Relaxed surfaces of BeW3B3 (Cmcm)

Miller indices refer to the conventional cell with roughly a = 3.1 Å, b = 8.4 Å, c = 10.6 Å. A slab's termination, or an adsorbate's site, needn't be the most stable one. Unless it was free, the lattice is the bulk crystal's, which may come from another functional.

A (113) slab (30 B, 10 Be and 30 W atoms), relaxed in r2SCAN with the first 23 atoms held:
70
Lattice="4.4419 0 0 -1.0378 13.8353 0 0 0 25.8555" pbc="T T F"
B 3.329 7.453 10.852
W 0.141 12.211 11.035
W 3.402 0.099 11.372
B 0.148 2.111 11.435
B 2.417 11.617 11.672
Be 1.135 10.022 11.912
B -0.148 8.427 12.152
B 3.16 4.098 12.389
W -0.095 6.11 12.452
W 2.128 7.833 12.79
W 1.179 0.73 13.01
Be 3.307 2.151 13.048
B 3.382 12.591 12.972
W 0.993 3.573 13.085
B 2.195 5.547 13.123
W 3.448 10.305 13.306
W 1.23 12.028 13.643
B 3.455 0.204 13.706
B 1.282 9.71 13.943
Be 0 8.115 14.183
B 3.16 6.521 14.423
B 2.025 2.191 14.66
W 3.212 4.203 14.723
Be -1.002 13.76 7.578
B 2.217 12.209 7.72
B 1.102 7.948 7.916
B 0.001 9.282 8.061
W 2.191 9.932 8.094
W 0.007 11.601 8.331
B 2.263 2.516 8.43
Be 1.093 5.981 8.378
B 1.208 3.895 8.606
W 3.376 4.535 8.629
W 3.291 7.363 8.592
W 2.314 0.243 8.807
W 0.039 2.01 9.089
B -0.856 13.536 9.458
Be 2.319 11.937 9.713
B 1.036 10.334 9.939
B -0.101 6.001 10.129
W 1.064 8.012 10.227
W 3.313 9.741 10.503
B 1.113 0.678 10.707
W 2.303 2.649 10.767
Be 0.023 4.067 10.757
W 2.166 5.463 10.795
W 0.996 5.918 15.061
Be 2.147 0.253 15.342
W -0.113 1.653 15.321
B 2.222 10.686 15.26
W 3.409 12.684 15.309
B 1.07 3.642 15.357
W 2.242 8.393 15.602
W 0.054 10.132 15.87
B 1.231 12.144 15.964
B 0.066 7.801 16.155
Be 3.23 6.164 16.36
W 2.158 2.38 16.966
W -0.012 4.083 17.253
B 0.993 0.431 17.386
W 2.273 10.786 17.512
W 2.212 13.626 17.455
B -0.066 1.809 17.629
B 2.241 4.583 17.742
Be 0.04 12.172 17.714
W 1.093 6.556 17.757
W 3.364 8.221 18
B 1.115 8.87 18.055
B 0.016 10.204 18.178
B 3.292 5.905 18.269

A (114) slab (36 B, 12 Be and 36 W atoms), relaxed in r2SCAN:
84
Lattice="4.4419 0 0 0.0969 15.9048 0 0 0 25.7367" pbc="T T F"
B 2.232 2.338 7.364
W 2.318 0.125 7.574
B 1.111 7.767 7.639
B 1.187 3.691 7.711
Be 1.097 5.756 7.82
W 3.361 4.314 7.868
B 4.453 9.073 7.949
B 0.217 15.34 7.852
W 4.45 1.759 7.999
B 2.241 11.985 8.008
Be 3.484 13.701 7.961
W 2.204 9.704 8.075
W 3.3 7.096 8.223
W 4.479 11.331 8.532
W 1.26 13.744 9.218
B 1.062 0.186 9.365
B 4.352 5.541 9.561
W 2.281 2.151 9.724
Be 4.453 3.553 9.919
W 1.086 7.514 9.935
B 3.563 13.103 9.857
W 3.45 15.414 9.924
B 1.038 9.857 9.96
Be 2.315 11.475 9.95
W 2.172 4.921 10.161
B 0.132 1.519 10.255
W 3.323 9.185 10.431
B 3.365 6.873 10.469
W 0.127 11.559 11.29
B 0.095 13.866 11.269
B 3.17 3.341 11.557
W 1.26 15.826 11.629
B 2.409 10.878 11.845
Be 3.312 1.311 11.875
W 4.355 5.314 11.892
B 4.314 7.646 11.902
Be 1.155 9.257 11.879
W 2.355 13.238 11.853
W 0.996 2.725 12.137
B 3.554 15.203 12.255
B 2.201 4.663 12.468
W 2.144 6.978 12.47
W 3.432 9.352 13.266
B 3.376 11.667 13.268
B 2.022 1.127 13.481
W 0.139 13.606 13.6
B 1.262 8.684 13.835
W 1.222 11.017 13.844
W 3.222 3.092 13.884
B 3.168 5.453 13.892
Be 4.422 7.073 13.857
Be 2.264 15.019 13.862
W 4.316 0.504 14.107
B 2.406 12.99 14.179
W 1.008 4.772 14.446
B 1.04 2.465 14.468
W 2.254 7.146 15.306
B 2.212 9.458 15.268
B 1.003 14.812 15.482
W 3.405 11.41 15.576
W 2.126 0.916 15.813
Be 3.261 4.855 15.787
B 0.097 6.473 15.776
W 4.49 8.817 15.802
Be 1.123 12.777 15.818
B 2.014 3.227 15.88
W 3.296 14.179 16.012
B 1.225 10.789 16.175
B 4.417 0.239 16.372
W 4.316 2.586 16.518
W 1.098 5 17.204
W 2.277 9.234 17.513
B 3.335 4.346 17.729
W 3.372 6.627 17.662
W 1.127 14.572 17.738
Be 2.093 2.629 17.775
B 1.123 7.257 17.788
B 0.918 0.99 17.885
Be 4.479 10.574 17.917
W 2.215 12.016 17.869
B 4.39 12.64 18.026
B 4.466 8.563 18.098
W 3.162 0.301 18.163
B 3.344 13.993 18.373

A (130) slab (30 B, 10 Be and 30 W atoms), relaxed in r2SCAN:
70
Lattice="6.3159 0 0 0 10.5962 0 0 0 24.0127" pbc="T T F"
B 3.234 1.036 7.411
B 3.787 2.649 7.395
B 3.234 4.262 7.411
B 5.446 7.947 7.562
Be 1.501 0.02 7.741
W 5.468 1.172 7.729
W 5.468 4.126 7.729
Be 1.501 5.278 7.741
B 6.039 6.354 7.719
B 6.039 9.541 7.719
W 1.527 2.649 7.964
W 1.378 7.947 7.965
W 3.784 6.411 8.109
W 3.784 9.484 8.109
B 0.821 1.057 9.451
B 0.821 4.242 9.451
B 3.103 7.947 9.639
W 3.147 1.096 9.708
W 3.147 4.202 9.708
Be 5.472 5.31 9.883
W 5.43 7.947 9.893
Be 5.472 10.585 9.883
W 5.471 2.649 9.977
W 1.456 6.414 10.146
W 1.456 9.48 10.146
B 1.496 2.649 10.225
B 3.775 6.391 10.357
B 3.775 9.504 10.357
B 4.754 1.06 11.534
B 4.754 4.238 11.534
B 0.697 7.947 11.714
W 0.746 1.114 11.807
W 0.746 4.184 11.807
Be 3.056 0 12.006
W 3.117 2.649 12.049
Be 3.056 5.298 12.006
W 2.994 7.947 11.964
W 5.366 6.412 12.205
W 5.366 9.482 12.205
B 5.415 2.649 12.299
B 1.358 6.358 12.479
B 1.358 9.537 12.479
B 2.336 1.092 13.656
B 2.336 4.206 13.656
B 4.615 7.947 13.788
W 4.655 1.116 13.867
W 4.655 4.182 13.867
W 0.64 7.947 14.036
Be 0.639 0.012 14.129
W 0.681 2.649 14.12
Be 0.639 5.287 14.129
W 2.965 6.395 14.305
W 2.965 9.5 14.305
B 3.008 2.649 14.374
B 5.291 6.355 14.561
B 5.291 9.54 14.561
W 2.328 1.112 15.904
W 2.328 4.186 15.904
W 4.733 2.649 16.047
W 4.585 7.947 16.049
B 0.073 1.056 16.293
B 0.073 4.242 16.293
Be 4.611 5.319 16.272
W 0.644 6.47 16.284
W 0.644 9.425 16.284
Be 4.611 10.576 16.272
B 0.666 2.649 16.451
B 2.877 6.334 16.601
B 2.325 7.947 16.617
B 2.877 9.56 16.601

A (001) slab (12 B, 4 Be and 12 W atoms), relaxed in r2SCAN:
28
Lattice="4.4419 0 0 2.1725 5.9305 0 0 0 25.3362" pbc="T T F"
Be 6.51 5.881 7.602
B 3.155 1.195 8.394
B 1.98 4.166 8.428
W 4.294 5.093 8.534
W 0.98 2.017 8.55
W 3.235 2.919 9.937
B 2.2 0.835 10.006
B 5.494 3.8 9.982
W 6.537 5.91 10.068
B 3.145 1.21 11.592
W 1 2.096 11.568
B 2.019 4.161 11.587
W 4.305 5.032 11.565
Be 4.441 0 12.677
Be 3.308 2.966 12.66
B 4.604 1.755 13.744
B 3.461 4.735 13.749
W 2.307 0.869 13.768
W 5.616 3.863 13.771
B 1.108 2.131 15.33
W 3.385 2.986 15.268
W 0.072 0.046 15.399
B 4.428 5.096 15.355
W 2.328 0.948 16.786
W 5.627 3.803 16.802
B 4.594 1.77 16.942
B 3.499 4.73 16.908
Be 3.412 3.015 17.734

A (113) slab (60 B, 20 Be and 60 W atoms), relaxed in r2SCAN:
140
Lattice="4.4419 0 0 -2.0756 27.6705 0 0 0 26.0952" pbc="T T F"
Be -2.051 27.578 7.563
B 1.171 26.026 7.712
B 2.287 12.236 7.812
B 1.137 7.938 7.924
B 0.056 21.76 7.927
B 0.034 9.27 8.035
W 2.225 9.921 8.094
B -1.045 23.096 8.062
W 1.144 23.747 8.099
W 0.045 11.582 8.328
B 3.333 13.56 8.326
W -1.04 25.418 8.327
B 2.268 2.517 8.424
Be 1.12 5.97 8.386
Be 0.043 19.797 8.393
B 1.187 16.333 8.455
B 1.216 3.893 8.581
W 3.388 4.54 8.634
W 3.324 7.362 8.596
W 2.31 18.347 8.643
W 2.249 21.175 8.598
B 0.124 17.708 8.676
W 2.302 0.233 8.793
W 1.14 14.059 8.824
W 0.043 2.006 9.064
W -1.036 15.767 9.103
B -1.912 27.363 9.444
Be 2.345 11.976 9.718
Be 1.263 25.756 9.705
B 1.084 10.344 9.937
B -0.005 24.155 9.945
B -0.068 6.002 10.142
B -1.143 19.822 10.146
W 1.109 8.013 10.23
W 0.029 21.833 10.239
W 3.354 9.746 10.495
W 2.271 23.557 10.502
B 1.095 0.671 10.695
B 0.039 14.495 10.721
W 2.304 2.651 10.763
Be 0.039 4.072 10.762
W 2.195 5.466 10.811
W 1.239 16.487 10.77
Be -1.026 17.885 10.761
W 1.125 19.284 10.807
B 3.383 7.455 10.852
B 2.308 21.269 10.855
W 0.131 12.228 11.019
W -0.927 26.031 11.016
W 2.32 13.95 11.343
W 3.364 0.1 11.353
B 0.14 2.115 11.368
B -0.907 15.931 11.379
B 2.428 11.641 11.651
B 1.354 25.439 11.667
Be 1.172 10.035 11.913
Be 0.105 23.837 11.925
B -0.108 8.421 12.158
B -1.18 22.244 12.169
B 3.189 4.098 12.407
B 2.128 17.934 12.418
W -0.073 6.094 12.475
W -1.13 19.928 12.481
W 2.158 7.851 12.81
W 1.097 21.661 12.82
W 1.15 0.728 13.001
Be 3.307 2.151 13.048
B 3.38 12.6 12.966
W 0.133 14.562 13.014
Be 2.269 15.986 13.048
B 2.324 26.421 12.97
W 1.023 3.574 13.095
B 2.214 5.552 13.125
W -0.036 17.411 13.081
B 1.159 19.373 13.13
W 3.441 10.312 13.276
W 2.381 24.122 13.285
W 1.227 12.045 13.614
W 0.17 25.879 13.62
B 3.425 0.204 13.688
B 2.41 14.039 13.677
B 1.277 9.729 13.926
B 0.205 23.552 13.938
Be -0.008 8.136 14.171
Be -1.075 21.938 14.182
B 3.185 6.534 14.428
B 2.111 20.331 14.444
B 2.032 2.187 14.727
W 3.25 4.202 14.743
B 1.004 16.042 14.716
W 2.218 18.023 14.752
W 1.024 5.941 15.079
W -0.034 19.745 15.076
B 2.23 10.704 15.24
B 1.155 24.518 15.244
Be 2.134 0.23 15.333
W 4.311 1.651 15.332
W 3.414 12.689 15.289
Be 1.123 14.088 15.334
W -1.142 15.486 15.325
W 2.344 26.507 15.285
B 1.078 3.632 15.4
B 0.058 17.478 15.374
W 2.268 8.416 15.593
W 1.185 22.227 15.6
W 0.068 10.14 15.856
B 1.24 12.151 15.949
W -1.012 23.96 15.865
B 0.165 25.971 15.954
B 0.102 7.818 16.15
B -0.987 21.629 16.158
Be 3.275 6.216 16.391
Be 2.194 19.996 16.377
B 2.008 4.61 16.651
W 2.129 2.296 17.031
W 1.133 16.206 16.992
W -0.129 4.069 17.302
W -1.043 17.914 17.271
B -0.027 14.265 17.42
B 0.957 0.41 17.514
W 2.29 10.798 17.498
W 2.229 13.626 17.453
W 1.214 24.611 17.499
W 1.151 27.433 17.461
B -1.09 15.639 17.64
B -0.095 1.786 17.671
Be 0.054 12.176 17.702
Be -1.023 26.002 17.709
W 1.136 6.555 17.768
B 1.206 18.412 17.769
W 0.052 20.39 17.767
W 3.395 8.226 17.996
B 1.142 8.877 18.033
W 2.314 22.052 18.001
B 0.063 22.703 18.06
B 0.041 10.212 18.169
B -1.04 24.035 18.171
B 2.251 19.737 18.283
B 3.368 5.946 18.383
Be 2.148 4.394 18.533
